Relaxed structures: C2/m As2Te3(001) on Cmcm DyCl3(001)

3 cells of As2Te3(001) on 4 of DyCl3(001), with [1-10] along [100]; the film is strained by +3.2% and −2.3% in the plane and −1.1% along its normal. The learned potential PET-MAD placed the film on the substrate, for up to three pairs of terminations. DFT then relaxed up to 6 Å on each side of the interface, with the rest of the substrate held and the rest of the film rigid, and the same atoms of each slab alone.

The interface (36 As, 60 Cl, 20 Dy and 54 Te atoms), relaxed in r2SCAN+rVV10:
170
Lattice="7.5538 0 0 3.7769 11.7985 0 0 0 64" pbc="T T F"
Cl 1.886 3.868 6.523
Cl 5.663 3.868 6.523
Cl 3.775 9.767 6.523
Cl 7.552 9.767 6.523
Cl 1.887 1.003 8.062
Cl 5.664 1.003 8.062
Cl 3.775 6.902 8.062
Cl 7.552 6.902 8.062
Dy 3.773 2.907 8.197
Dy 7.55 2.907 8.197
Dy 5.662 8.806 8.197
Dy 9.439 8.806 8.197
Cl 1.887 4.179 9.74
Cl 5.663 4.179 9.74
Cl 3.775 10.078 9.74
Cl 7.552 10.078 9.74
Cl 3.778 1.736 10.855
Cl 7.555 1.736 10.855
Cl 5.667 7.636 10.855
Cl 9.444 7.636 10.855
Dy 1.889 3.03 12.423
Dy 5.665 3.03 12.423
Cl 3.777 4.886 12.423
Cl 7.554 4.886 12.423
Dy 3.777 8.929 12.423
Dy 7.554 8.929 12.423
Cl 5.665 10.785 12.423
Cl 9.442 10.785 12.423
Cl 3.777 1.742 13.975
Cl 7.554 1.742 13.975
Cl 5.665 7.641 13.975
Cl 9.442 7.641 13.975
Cl 1.889 4.157 15.102
Cl 5.665 4.157 15.102
Cl 3.777 10.056 15.102
Cl 7.554 10.056 15.102
Cl 1.889 1.013 16.655
Cl 5.665 1.013 16.655
Dy 3.777 2.869 16.655
Dy 7.554 2.869 16.655
Cl 3.777 6.913 16.655
Cl 7.554 6.913 16.655
Dy 5.665 8.768 16.655
Dy 9.442 8.768 16.655
Cl 1.889 4.157 18.207
Cl 5.665 4.157 18.207
Cl 3.777 10.056 18.207
Cl 7.554 10.056 18.207
Cl 3.777 1.742 19.334
Cl 7.554 1.742 19.334
Cl 5.665 7.641 19.334
Cl 9.442 7.641 19.334
Dy 1.889 3.03 20.886
Dy 5.665 3.03 20.886
Cl 3.777 4.886 20.886
Cl 7.554 4.886 20.886
Dy 3.777 8.929 20.886
Dy 7.554 8.929 20.886
Cl 5.665 10.785 20.886
Cl 9.442 10.785 20.886
Cl 3.777 1.73 22.443
Cl 7.556 1.735 22.444
Cl 5.659 7.648 22.472
Cl 9.443 7.651 22.474
Cl 3.768 10.116 23.524
Cl 7.552 10.091 23.486
Cl 1.892 4.17 23.553
Cl 5.668 4.17 23.556
Dy 3.78 2.851 25.067
Dy 7.563 2.867 25.071
Dy 5.651 8.901 25.084
Dy 9.438 8.906 25.105
Cl 1.88 0.955 25.191
Cl 5.677 0.953 25.184
Cl 3.767 6.991 25.293
Cl 7.547 7.016 25.365
Cl 7.524 10.06 26.622
Cl 1.916 3.807 26.741
Cl 5.667 3.799 26.741
Cl 3.779 9.902 26.747
As 6.237 0.886 29.285
As 7.49 4.899 29.377
As 8.794 8.687 29.394
Te 3.877 1.612 30.07
Te 6.409 9.44 30.149
Te 5.112 5.601 30.175
Te 7.823 2.564 30.752
Te 10.368 10.416 30.787
Te 9.088 6.462 30.908
As 5.217 3.326 32.057
As 6.467 7.267 32.083
As 7.75 11.184 32.065
Te 1.605 0.114 33.214
Te 2.857 4.032 33.231
Te 4.109 7.992 33.235
Te 5.561 1.054 33.75
Te 6.808 4.953 33.773
Te 8.09 8.943 33.782
As 3.169 1.753 34.911
As 4.428 5.686 34.911
As 5.687 9.619 34.911
Te 8.209 2.568 36.364
Te 9.468 6.501 36.364
Te 10.727 10.433 36.364
Te 4.63 3.482 36.818
Te 5.889 7.414 36.818
Te 7.148 11.347 36.818
As 1.051 0.261 37.83
As 2.31 4.194 37.83
As 3.569 8.127 37.83
As 5.327 1.096 39.063
As 6.585 5.029 39.063
As 7.845 8.962 39.063
Te 3.012 1.816 40.09
Te 4.271 5.749 40.09
Te 5.53 9.682 40.09
Te 6.993 2.725 40.523
Te 8.252 6.657 40.523
Te 9.511 10.59 40.523
As 4.481 3.525 41.987
As 5.74 7.458 41.987
As 6.999 11.39 41.987
Te 0.829 0.338 43.102
Te 2.088 4.27 43.102
Te 3.347 8.203 43.102
Te 4.803 1.241 43.677
Te 6.062 5.174 43.677
Te 7.321 9.107 43.677
As 2.404 1.971 44.787
As 3.663 5.904 44.787
As 4.922 9.836 44.787
Te 7.444 2.785 46.239
Te 8.703 6.718 46.239
Te 9.962 10.651 46.239
Te 3.865 3.699 46.694
Te 5.124 7.632 46.694
Te 6.383 11.565 46.694
As 0.286 0.478 47.706
As 1.545 4.411 47.706
As 2.804 8.344 47.706
As 4.561 1.313 48.938
As 5.82 5.246 48.938
As 7.079 9.179 48.938
Te 2.247 2.034 49.966
Te 3.506 5.966 49.966
Te 4.764 9.899 49.966
Te 6.228 2.942 50.398
Te 7.487 6.875 50.398
Te 8.746 10.808 50.398
As 3.716 3.742 51.863
As 4.975 7.675 51.863
As 6.234 11.608 51.863
Te 7.593 0.519 52.959
Te 8.851 4.451 52.959
Te 10.11 8.384 52.959
Te 3.992 1.485 53.584
Te 5.251 5.418 53.584
Te 6.51 9.351 53.584
As 1.594 2.201 54.694
As 2.853 6.134 54.694
As 4.112 10.067 54.694
Te 6.543 2.994 56.022
Te 7.802 6.927 56.022
Te 9.061 10.86 56.022
Te 2.942 3.909 56.642
Te 4.201 7.842 56.642
Te 5.46 11.775 56.642
As 6.885 0.72 57.449
As 8.144 4.653 57.449
As 9.403 8.586 57.449

The strained slab of C2/m As2Te3(001) alone (36 As and 54 Te atoms), relaxed in r2SCAN+rVV10:
90
Lattice="7.5538 0 0 3.7769 11.7985 0 0 0 43.2" pbc="T T F"
As 6.216 0.902 7.554
As 7.475 4.835 7.554
As 8.734 8.768 7.554
Te 3.854 1.629 8.35
Te 5.114 5.562 8.35
Te 6.373 9.495 8.35
Te 7.803 2.553 9.025
Te 9.062 6.485 9.025
Te 10.32 10.419 9.025
As 5.186 3.329 10.29
As 6.445 7.262 10.29
As 7.704 11.195 10.29
Te 1.558 0.121 11.428
Te 2.818 4.054 11.427
Te 4.076 7.987 11.428
Te 5.512 1.065 11.996
Te 6.771 4.997 11.995
Te 8.03 8.93 11.995
As 3.105 1.768 13.125
As 4.364 5.7 13.125
As 5.623 9.633 13.125
Te 8.145 2.582 14.577
Te 9.404 6.515 14.577
Te 10.663 10.447 14.577
Te 4.566 3.496 15.032
Te 5.825 7.428 15.032
Te 7.084 11.361 15.032
As 0.987 0.275 16.044
As 2.246 4.208 16.044
As 3.505 8.141 16.044
As 5.262 1.11 17.276
As 6.521 5.043 17.276
As 7.78 8.976 17.276
Te 2.948 1.83 18.304
Te 4.207 5.763 18.304
Te 5.466 9.696 18.304
Te 6.929 2.739 18.736
Te 8.188 6.672 18.736
Te 9.447 10.604 18.736
As 4.417 3.539 20.2
As 5.676 7.472 20.2
As 6.935 11.405 20.2
Te 0.765 0.352 21.315
Te 2.023 4.285 21.315
Te 3.283 8.217 21.315
Te 4.739 1.255 21.89
Te 5.998 5.188 21.89
Te 7.257 9.121 21.89
As 2.34 1.985 23.001
As 3.599 5.918 23.001
As 4.857 9.851 23.001
Te 7.38 2.799 24.453
Te 8.639 6.732 24.453
Te 9.898 10.665 24.453
Te 3.801 3.713 24.908
Te 5.06 7.646 24.908
Te 6.319 11.579 24.908
As 0.222 0.492 25.919
As 1.48 4.425 25.919
As 2.739 8.358 25.919
As 4.497 1.327 27.152
As 5.756 5.26 27.152
As 7.015 9.193 27.152
Te 2.182 2.048 28.18
Te 3.441 5.98 28.18
Te 4.7 9.913 28.18
Te 6.164 2.956 28.612
Te 7.423 6.889 28.612
Te 8.682 10.822 28.612
As 3.652 3.756 30.076
As 4.911 7.689 30.076
As 6.17 11.622 30.076
Te 7.528 0.533 31.172
Te 8.787 4.465 31.172
Te 10.046 8.398 31.172
Te 3.928 1.499 31.798
Te 5.187 5.432 31.798
Te 6.446 9.365 31.798
As 1.53 2.215 32.907
As 2.789 6.148 32.907
As 4.048 10.081 32.907
Te 6.479 3.008 34.236
Te 7.738 6.941 34.236
Te 8.997 10.874 34.236
Te 2.878 3.923 34.856
Te 4.137 7.856 34.856
Te 5.396 11.789 34.856
As 6.821 0.734 35.663
As 8.079 4.667 35.663
As 9.338 8.6 35.663
